Relaxed surfaces of Ba3BFO4 (I4/mcm)

Miller indices refer to the conventional cell with roughly a = 7.2 Å, c = 10.6 Å. A slab's termination, or an adsorbate's site, needn't be the most stable one. Unless it was free, the lattice is the bulk crystal's, which may come from another functional.

A (112) slab (6 B, 18 Ba, 6 F and 24 O atoms), relaxed in r2SCAN with the first 22 atoms held:
54
Lattice="7.3418 0 0 0 10.1729 0 0 0 26.8039" pbc="T T F"
F 0.294 0 11.568
B 3.965 2.543 11.568
F 0.294 5.086 11.568
B 3.965 7.63 11.568
O 2.464 7.63 11.827
O 4.616 6.403 12.194
Ba 7.07 7.63 12.157
O 4.616 8.856 12.194
O 3.767 2.543 13.078
Ba 2.203 0 13.402
Ba 5.874 0.816 13.402
Ba 5.874 4.27 13.402
Ba 2.203 5.086 13.402
O 0.639 2.543 13.726
O 7.132 6.403 14.61
Ba 4.678 7.63 14.647
O 7.132 8.856 14.61
O 1.942 7.63 14.977
F 4.112 0 15.236
B 0.441 2.543 15.236
F 4.112 5.086 15.236
B 0.441 7.63 15.236
F 3.644 0.166 7.963
O 5.824 3.055 8.186
Ba 3.314 2.592 8.475
B 7.138 2.772 8.476
O 0.701 3.835 8.732
O 0.279 1.484 8.758
Ba 1.866 9.374 9.541
Ba 5.839 5.511 9.563
O 0.224 7.417 9.555
Ba 2.202 5.903 9.782
Ba 5.417 10.116 9.836
O 4.173 7.646 10.066
O 3.255 1.316 10.9
O 3.324 3.76 10.93
Ba 0.883 2.547 11.138
O 5.433 2.455 11.321
O 6.315 2.455 15.483
Ba 3.523 2.547 15.666
O 1.151 1.316 15.904
O 1.082 3.76 15.873
O 0.233 7.646 16.738
Ba 2.204 5.903 17.022
Ba 6.331 10.116 16.968
Ba 5.909 5.511 17.241
O 4.182 7.417 17.249
Ba 2.54 9.374 17.263
O 4.127 1.484 18.046
O 3.705 3.835 18.072
Ba 1.092 2.592 18.329
B 4.61 2.772 18.328
O 5.924 3.055 18.618
F 0.762 0.166 18.841

A (112) slab (6 B, 18 Ba, 6 F and 24 O atoms), relaxed in r2SCAN with the first 18 atoms held:
54
Lattice="7.3418 0 0 0 10.1729 0 0 0 25.9196" pbc="T T F"
O 6.838 6.403 11.568
Ba 4.384 7.63 11.605
O 6.838 8.856 11.568
O 1.648 7.63 11.935
F 3.818 0 12.194
B 0.147 2.543 12.194
F 3.818 5.086 12.194
B 0.147 7.63 12.194
O 5.988 2.543 12.452
O 0.798 1.317 12.819
Ba 3.252 2.543 12.782
O 0.798 3.77 12.819
O 7.291 7.63 13.704
Ba 5.727 0 14.028
Ba 5.727 5.086 14.028
Ba 2.056 5.903 14.028
Ba 2.056 9.356 14.028
O 4.163 7.63 14.352
Ba 0.472 2.543 7.683
O 2.746 1.419 8.28
O 2.746 3.668 8.28
F 7.249 0.02 8.382
O 4.976 2.543 8.391
F 7.249 5.066 8.382
B 3.533 2.543 8.735
Ba 6.785 7.63 8.797
O 1.999 7.63 8.85
B 3.348 7.63 9.04
O 4.072 6.458 9.313
O 4.072 8.801 9.313
Ba 1.803 0.043 10.215
Ba 5.498 0.771 10.164
Ba 5.498 4.315 10.164
Ba 1.803 5.044 10.215
O 3.519 2.543 10.351
O 0.327 2.543 10.705
Ba 0.785 2.543 15.159
O 3.362 1.324 15.455
O 3.362 3.763 15.455
O 5.51 2.543 15.732
B 4.013 7.63 15.865
B 4.046 2.543 16.003
F 0.376 5.124 16.061
F 0.376 10.135 16.061
O 2.535 7.63 16.242
Ba 6.942 7.63 16.248
O 4.701 6.381 16.447
O 4.701 8.879 16.447
Ba 2.683 0.048 17.457
Ba 2.683 5.039 17.457
O 3.954 2.543 17.575
Ba 5.991 0.853 17.822
Ba 5.991 4.234 17.822
O 0.319 2.543 17.923

A (111) slab (10 B, 30 Ba, 10 F and 40 O atoms), relaxed in r2SCAN with the first 32 atoms held:
90
Lattice="10.1729 0 0 -5.0864 11.7471 0 0 0 27.2622" pbc="T T F"
O 2.543 1.568 11.689
O -2.543 7.402 11.771
O -1.317 5.243 12.094
O 6.403 5.243 12.094
Ba 2.543 9.191 12.075
Ba 0 0.184 12.485
Ba 5.086 0.184 12.485
B -2.543 6.057 12.485
B 2.543 6.057 12.485
Ba 7.63 2.923 12.895
O 1.317 6.871 12.876
O 3.77 6.871 12.876
O 2.543 4.712 13.199
O -2.543 10.546 13.281
F 0 2.57 13.631
F 5.086 2.57 13.631
Ba -0.816 8.443 13.631
Ba 5.903 8.443 13.631
O -2.543 6.34 13.981
O 7.63 0.428 14.063
Ba 2.543 2.216 14.367
O 1.317 10.016 14.386
O 3.77 10.016 14.386
Ba 0 4.956 14.777
Ba 5.086 4.956 14.777
B -2.543 10.83 14.777
B 2.543 10.83 14.777
Ba 2.543 7.696 15.188
O -3.77 11.644 15.168
O -1.317 11.644 15.168
O -2.543 9.485 15.492
O 7.63 3.572 15.573
Ba 4.838 1.978 8.359
Ba 2.519 6.016 8.559
B -2.489 7.956 8.587
O -3.679 8.661 8.647
O 7.304 1.189 8.682
O -1.276 8.651 8.655
O -2.498 6.578 8.758
Ba 0.799 10.222 8.832
F 4.999 4.687 8.872
F 0.18 4.828 8.892
Ba 4.388 11.488 8.946
O 2.24 8.324 9.159
Ba 7.727 4.149 9.4
O 2.751 2.597 9.505
O 3.81 0.398 9.895
O 1.326 0.59 9.887
B 7.385 1.228 10.206
B 2.6 1.286 10.225
Ba 5.429 7.024 10.33
Ba -0.233 6.942 10.464
O 8.725 1.871 10.616
Ba -2.569 10.087 10.556
O 6.278 2.104 10.707
O 2.277 11.569 10.712
Ba 0.791 3.426 11.036
O 2.533 5.787 10.983
F 5.023 9.621 11.219
F -0.014 9.515 11.315
Ba 4.263 3.786 11.382
Ba 5.91 1.354 15.88
F 5.1 7.372 15.947
F 0.064 7.266 16.043
Ba 9.382 1.714 16.226
O 2.553 11.099 16.279
O 3.895 3.036 16.555
O 1.448 3.269 16.646
O 2.809 5.318 16.551
Ba -2.517 6.8 16.706
Ba 5.32 9.945 16.798
Ba -0.342 9.863 16.932
B 7.573 3.854 17.037
B 2.788 3.912 17.056
O -1.326 4.55 17.375
O 6.363 4.742 17.368
O 7.421 2.543 17.758
Ba 2.446 0.991 17.862
O 2.847 8.563 18.103
Ba 0.698 5.398 18.317
F 9.993 0.312 18.37
F 5.174 0.453 18.391
Ba 4.288 6.665 18.43
O -2.589 10.309 18.504
O 2.869 3.95 18.58
O -1.408 8.226 18.615
O 6.363 8.236 18.607
B -2.598 8.931 18.676
Ba 2.568 10.871 18.704
Ba 5.335 3.162 18.903

A (100) slab (6 B, 18 Ba, 6 F and 24 O atoms), relaxed in r2SCAN with the first 18 atoms held:
54
Lattice="7.1933 0 0 0 10.5888 0 0 0 25.4354" pbc="T T F"
Ba 1.221 0 11.497
Ba 5.972 5.294 11.497
O 6.326 1.744 11.851
O 0.867 3.55 11.851
O 0.867 7.038 11.851
O 6.326 8.845 11.851
F 3.597 0 12.718
B 0 2.647 12.718
Ba 3.597 2.647 12.718
F 3.597 5.294 12.718
B 0 7.942 12.718
Ba 3.597 7.942 12.718
O 0.867 1.744 13.585
O 6.326 3.55 13.585
O 6.326 7.038 13.585
O 0.867 8.845 13.585
Ba 5.972 0 13.939
Ba 1.221 5.294 13.939
Ba 2.886 0 7.897
Ba 4.307 5.294 7.897
O 4.615 1.909 8.434
O 2.578 3.386 8.434
O 2.578 7.203 8.434
O 4.615 8.68 8.434
F 0.305 0 8.906
F 6.888 5.294 8.906
Ba 0 2.647 9.301
B 3.597 2.647 9.256
Ba 0 7.942 9.301
B 3.597 7.942 9.256
O 2.861 1.611 10.107
O 4.332 3.684 10.107
O 4.332 6.905 10.107
O 2.861 8.978 10.107
Ba 4.97 0 10.351
Ba 2.223 5.294 10.351
Ba 2.223 0 15.084
Ba 4.97 5.294 15.084
O 4.332 1.611 15.329
O 2.861 3.684 15.329
O 2.861 6.905 15.329
O 4.332 8.978 15.329
Ba 0 2.647 16.134
Ba 0 7.942 16.134
B 3.597 2.647 16.179
B 3.597 7.942 16.179
F 6.888 0 16.53
F 0.305 5.294 16.53
O 2.578 1.909 17.001
O 4.615 3.386 17.001
O 4.615 7.203 17.001
O 2.578 8.68 17.001
Ba 4.307 0 17.539
Ba 2.886 5.294 17.539

A (213) slab (10 B, 30 Ba, 10 F and 40 O atoms), relaxed in r2SCAN with the first 30 atoms held:
90
Lattice="7.3418 0 0 3.5239 15.694 0 0 0 27.0935" pbc="T T F"
B 3.965 0.758 11.466
Ba 5.727 8.605 11.466
F 7.636 3.231 12.061
B 3.965 5.704 12.655
Ba 5.727 13.551 12.655
Ba 9.398 14.345 12.846
O 3.767 0.405 12.935
O 2.464 5.643 12.907
O 3.314 9.603 12.949
O 4.616 4.365 12.977
Ba 7.07 5.566 13.228
F 7.636 8.177 13.25
Ba 8.201 10.787 13.272
O 3.314 11.988 13.522
O 0.639 0.254 13.565
O 4.616 6.75 13.55
O 5.466 10.71 13.593
Ba 5.874 2.009 13.653
Ba 2.203 2.802 13.844
B 3.965 10.649 13.844
F 7.636 13.122 14.438
Ba 2.203 7.748 15.033
B 3.965 15.595 15.033
Ba 5.874 8.542 15.224
O 7.132 3.8 15.327
O 3.767 10.296 15.312
O 9.806 15.534 15.284
O 4.616 14.256 15.355
F 4.112 2.374 15.627
Ba 7.07 15.457 15.605
O 5.874 0.729 7.925
Ba 5.515 10.347 8.026
Ba 8.799 9.336 8.218
B 7.17 1.018 8.304
O 3.828 12.057 8.329
O 4.313 15.671 8.335
F 3.652 3.91 8.444
Ba 3.468 1.336 8.5
Ba 4.482 6.448 8.581
O 7.664 11.692 8.621
O 6.743 5.559 8.733
Ba 9.436 13.821 8.743
O 6.578 8.032 8.773
O 7.576 2.226 8.863
O 8.835 6.921 8.868
Ba 5.812 13.629 8.999
B 7.351 6.79 9.261
F 3.788 8.973 9.438
Ba 1.431 4.425 9.78
B 7.535 11.431 10.194
O 6.05 11.359 10.428
Ba 5.311 3.614 10.538
O 8.211 10.139 10.528
O 6.855 15.38 10.574
O 7.319 6.672 10.759
F 3.84 13.914 10.833
Ba 3.378 11.279 10.94
O 8.174 12.535 10.94
Ba 0.875 0.84 11.031
O 3.245 2.06 11.066
O 5.428 0.901 11.22
O 4.194 6.021 11.151
Ba 2.212 7.728 11.405
Ba 4.603 5.006 15.61
O 7.996 9.702 15.74
O 1.113 0.934 15.95
O 7.184 6.155 15.908
O 1.977 4.846 15.953
B 7.842 4.797 16.2
Ba 9.97 12.862 16.159
Ba 6.493 11.775 16.698
F 4.14 7.368 16.975
B 7.938 9.462 17.31
Ba 6.399 2.039 17.423
O 7.683 4.479 17.677
O 8.756 8.258 17.675
O 6.482 9.24 17.652
O 7.588 13.935 17.651
Ba 2.619 2.717 17.806
Ba 3.456 9.855 17.897
O 8.498 10.699 17.856
O 4.081 0.553 18.14
F 4.366 12.332 18.116
B 8.317 15.032 18.13
O 4.325 4.666 18.205
Ba 6.331 6.617 18.286
O 9.661 14.983 18.333
Ba 2.34 6.027 18.397
Ba 4.825 14.9 18.36
F 0.892 1.554 19.234
